Relaxed surfaces of LaYO2 (R-3m)

Miller indices refer to the conventional cell with roughly a = 3.8 Å, c = 19.5 Å. A slab's termination, or an adsorbate's site, needn't be the most stable one. Unless it was free, the lattice is the bulk crystal's, which may come from another functional.

A (01-12) slab (3 La, 6 O and 3 Y atoms), relaxed in RPBE:
12
Lattice="3.8963 0 0 0 6.943 0 0 0 23.4443" pbc="T T F"
O 0 0.279 8.019
Y 0 2.344 8.628
La 1.948 5.954 8.605
O 0 4.45 9.207
O 1.948 6.14 10.969
Y 1.948 1.285 11.722
La 0 4.756 11.722
O 1.948 3.372 12.476
O 0 5.063 14.238
Y 0 0.226 14.816
La 1.948 3.559 14.84
O 0 2.291 15.425

A (01-12) slab with O added as an adsorbate (6 La, 13 O and 6 Y atoms), relaxed in RPBE with the first 14 atoms held:
25
Lattice="-7.7926 0 0 -3.8963 -6.943 0 0 0 23.4443" pbc="T T F"
O -7.793 -6.664 6.769
O -3.896 -6.664 6.769
Y -7.793 -4.599 7.378
Y -3.896 -4.599 7.378
La -5.844 -0.989 7.355
La -1.948 -0.989 7.355
O -7.793 -2.493 7.957
O -3.896 -2.493 7.957
O -5.844 -0.803 9.719
O -1.948 -0.803 9.719
Y -9.741 -5.658 10.472
Y -5.844 -5.658 10.472
La -7.793 -2.187 10.472
La -3.896 -2.187 10.472
O -5.844 -3.595 11.161
O -9.741 -3.591 11.256
O -7.665 -1.864 12.869
O -4.024 -1.864 12.869
La -5.844 -3.399 13.533
La -1.948 -3.223 13.688
Y -7.61 -6.842 13.858
Y -4.079 -6.842 13.857
O -7.829 -4.667 14.1
O -3.86 -4.667 14.1
O -1.948 -0.787 14.665

A (01-12) slab with O added as an adsorbate (6 La, 13 O and 6 Y atoms), relaxed in RPBE with the first 14 atoms held:
25
Lattice="-7.7926 0 0 -3.8963 -6.943 0 0 0 23.4443" pbc="T T F"
O -7.793 -6.664 6.769
O -3.896 -6.664 6.769
Y -7.793 -4.599 7.378
Y -3.896 -4.599 7.378
La -5.844 -0.989 7.355
La -1.948 -0.989 7.355
O -7.793 -2.493 7.957
O -3.896 -2.493 7.957
O -5.844 -0.803 9.719
O -1.948 -0.803 9.719
Y -9.741 -5.658 10.472
Y -5.844 -5.658 10.472
La -7.793 -2.187 10.472
La -3.896 -2.187 10.472
O -9.741 -3.565 11.232
O -5.844 -3.53 11.153
O -5.845 -6.071 12.662
O -7.733 -1.899 13.024
O -3.956 -1.899 13.027
La -5.844 -3.551 13.534
Y -7.689 -6.725 13.581
Y -3.999 -6.725 13.579
La -1.948 -3.442 13.645
O -7.858 -4.673 14.292
O -3.83 -4.674 14.291

A (01-12) slab (6 La, 12 O and 6 Y atoms), relaxed in RPBE with the first 14 atoms held:
24
Lattice="-7.7926 0 0 -3.8963 -6.943 0 0 0 23.4443" pbc="T T F"
O -7.793 -6.664 6.769
O -3.896 -6.664 6.769
Y -7.793 -4.599 7.378
Y -3.896 -4.599 7.378
La -5.844 -0.989 7.355
La -1.948 -0.989 7.355
O -7.793 -2.493 7.957
O -3.896 -2.493 7.957
O -5.844 -0.803 9.719
O -1.948 -0.803 9.719
Y -9.741 -5.658 10.472
Y -5.844 -5.658 10.472
La -7.793 -2.187 10.472
La -3.896 -2.187 10.472
O -9.741 -3.571 11.227
O -5.844 -3.572 11.227
O -7.792 -1.879 12.987
O -3.897 -1.879 12.987
Y -7.793 -6.717 13.571
Y -3.896 -6.717 13.571
La -5.844 -3.381 13.59
La -1.948 -3.38 13.59
O -7.793 -4.649 14.176
O -3.896 -4.65 14.176

A (01-12) slab with Cl added as an adsorbate (1 Cl, 6 La, 12 O and 6 Y atoms), relaxed in RPBE with the first 14 atoms held:
25
Lattice="-7.7926 0 0 -3.8963 -6.943 0 0 0 23.4443" pbc="T T F"
O -7.793 -6.664 6.769
O -3.896 -6.664 6.769
Y -7.793 -4.599 7.378
Y -3.896 -4.599 7.378
La -5.844 -0.989 7.355
La -1.948 -0.989 7.355
O -7.793 -2.493 7.957
O -3.896 -2.493 7.957
O -5.844 -0.803 9.719
O -1.948 -0.803 9.719
Y -9.741 -5.658 10.472
Y -5.844 -5.658 10.472
La -7.793 -2.187 10.472
La -3.896 -2.187 10.472
O -9.741 -3.573 11.212
O -5.844 -3.589 11.237
O -7.799 -1.882 12.939
O -3.89 -1.882 12.939
La -5.844 -3.365 13.621
La -1.948 -3.362 13.557
Y -7.847 -6.745 13.666
Y -3.841 -6.745 13.667
O -7.8 -4.654 14.127
O -3.889 -4.653 14.127
Cl -5.845 -0.805 15.556

A (01-12) slab with Cl added as an adsorbate (1 Cl, 6 La, 12 O and 6 Y atoms), relaxed in RPBE with the first 14 atoms held:
25
Lattice="-7.7926 0 0 -3.8963 -6.943 0 0 0 23.4443" pbc="T T F"
O -7.793 -6.664 6.769
O -3.896 -6.664 6.769
Y -7.793 -4.599 7.378
Y -3.896 -4.599 7.378
La -5.844 -0.989 7.355
La -1.948 -0.989 7.355
O -7.793 -2.493 7.957
O -3.896 -2.493 7.957
O -5.844 -0.803 9.719
O -1.948 -0.803 9.719
Y -9.741 -5.658 10.472
Y -5.844 -5.658 10.472
La -7.793 -2.187 10.472
La -3.896 -2.187 10.472
O -9.698 -3.586 11.251
O -5.887 -3.586 11.251
O -3.896 -1.839 12.801
O -7.793 -1.85 13.055
Y -3.896 -6.669 13.479
La -5.837 -3.329 13.629
La -1.956 -3.329 13.629
Y -7.793 -6.771 13.751
O -7.793 -4.643 14.108
O -3.896 -4.628 14.075
Cl -3.896 -1.36 15.924

A (01-12) slab with N added as an adsorbate (6 La, 1 N, 12 O and 6 Y atoms), relaxed in RPBE with the first 14 atoms held:
25
Lattice="-7.7926 0 0 -3.8963 -6.943 0 0 0 23.4443" pbc="T T F"
O -7.793 -6.664 6.769
O -3.896 -6.664 6.769
Y -7.793 -4.599 7.378
Y -3.896 -4.599 7.378
La -5.844 -0.989 7.355
La -1.948 -0.989 7.355
O -7.793 -2.493 7.957
O -3.896 -2.493 7.957
O -5.844 -0.803 9.719
O -1.948 -0.803 9.719
Y -9.741 -5.658 10.472
Y -5.844 -5.658 10.472
La -7.793 -2.187 10.472
La -3.896 -2.187 10.472
O -5.844 -3.613 11.124
O -9.741 -3.591 11.214
O -7.565 -1.8 12.822
O -4.124 -1.8 12.822
La -5.844 -3.432 13.53
La -1.948 -3.138 13.745
Y -7.582 -6.866 13.901
Y -4.106 -6.866 13.901
O -7.819 -4.654 14.08
O -3.87 -4.654 14.08
N -1.948 -0.87 14.671

A (01-12) slab with N added as an adsorbate (6 La, 1 N, 12 O and 6 Y atoms), relaxed in RPBE with the first 14 atoms held:
25
Lattice="-7.7926 0 0 -3.8963 -6.943 0 0 0 23.4443" pbc="T T F"
O -7.793 -6.664 6.769
O -3.896 -6.664 6.769
Y -7.793 -4.599 7.378
Y -3.896 -4.599 7.378
La -5.844 -0.989 7.355
La -1.948 -0.989 7.355
O -7.793 -2.493 7.957
O -3.896 -2.493 7.957
O -5.844 -0.803 9.719
O -1.948 -0.803 9.719
Y -9.741 -5.658 10.472
Y -5.844 -5.658 10.472
La -7.793 -2.187 10.472
La -3.896 -2.187 10.472
O -9.741 -3.503 11.072
O -5.845 -3.59 11.216
N -9.741 -6.054 12.632
O -7.869 -1.93 13
O -3.821 -1.931 13
La -9.741 -3.648 13.488
Y -11.543 -6.747 13.599
Y -7.94 -6.748 13.601
La -5.845 -3.443 13.649
O -7.67 -4.706 14.316
O -4.021 -4.706 14.318

A (01-12) slab with H added as an adsorbate (1 H, 6 La, 12 O and 6 Y atoms), relaxed in RPBE with the first 14 atoms held:
25
Lattice="-7.7926 0 0 -3.8963 -6.943 0 0 0 23.4443" pbc="T T F"
O -7.793 -6.664 6.769
O -3.896 -6.664 6.769
Y -7.793 -4.599 7.378
Y -3.896 -4.599 7.378
La -5.844 -0.989 7.355
La -1.948 -0.989 7.355
O -7.793 -2.493 7.957
O -3.896 -2.493 7.957
O -5.844 -0.803 9.719
O -1.948 -0.803 9.719
Y -9.741 -5.658 10.472
Y -5.844 -5.658 10.472
La -7.793 -2.187 10.472
La -3.896 -2.187 10.472
O -5.844 -3.566 11.208
O -9.741 -3.591 11.251
O -7.787 -1.896 12.949
O -3.901 -1.896 12.949
La -5.844 -3.36 13.559
La -1.948 -3.352 13.623
Y -7.664 -6.755 13.657
Y -4.025 -6.755 13.657
O -7.781 -4.663 14.161
O -3.908 -4.663 14.161
H -1.948 -0.685 14.773

A (01-12) slab with OH added as an adsorbate (1 H, 6 La, 13 O and 6 Y atoms), relaxed in RPBE with the first 14 atoms held:
26
Lattice="-7.7926 0 0 -3.8963 -6.943 0 0 0 23.4443" pbc="T T F"
O -7.793 -6.664 6.769
O -3.896 -6.664 6.769
Y -7.793 -4.599 7.378
Y -3.896 -4.599 7.378
La -5.844 -0.989 7.355
La -1.948 -0.989 7.355
O -7.793 -2.493 7.957
O -3.896 -2.493 7.957
O -5.844 -0.803 9.719
O -1.948 -0.803 9.719
Y -9.741 -5.658 10.472
Y -5.844 -5.658 10.472
La -7.793 -2.187 10.472
La -3.896 -2.187 10.472
O -5.844 -3.574 11.209
O -9.741 -3.596 11.256
O -7.78 -1.895 12.931
O -3.909 -1.893 12.931
La -5.846 -3.359 13.554
La -1.948 -3.349 13.623
Y -7.703 -6.773 13.725
Y -3.986 -6.775 13.724
O -7.793 -4.663 14.165
O -3.898 -4.663 14.161
O -1.948 -0.644 14.94
H -1.944 -0.497 15.902

A (01-12) slab with OH added as an adsorbate (1 H, 6 La, 13 O and 6 Y atoms), relaxed in RPBE with the first 14 atoms held:
26
Lattice="-7.7926 0 0 -3.8963 -6.943 0 0 0 23.4443" pbc="T T F"
O -7.793 -6.664 6.769
O -3.896 -6.664 6.769
Y -7.793 -4.599 7.378
Y -3.896 -4.599 7.378
La -5.844 -0.989 7.355
La -1.948 -0.989 7.355
O -7.793 -2.493 7.957
O -3.896 -2.493 7.957
O -5.844 -0.803 9.719
O -1.948 -0.803 9.719
Y -9.741 -5.658 10.472
Y -5.844 -5.658 10.472
La -7.793 -2.187 10.472
La -3.896 -2.187 10.472
O -9.789 -3.589 11.257
O -5.796 -3.589 11.257
O -7.793 -1.86 12.805
O -3.896 -1.847 13.064
Y -7.793 -6.662 13.484
La -5.851 -3.329 13.624
La -1.941 -3.329 13.624
Y -3.896 -6.797 13.813
O -7.793 -4.63 14.13
O -3.896 -4.639 14.16
O -7.793 -1.17 15.54
H -7.793 -0.961 16.485
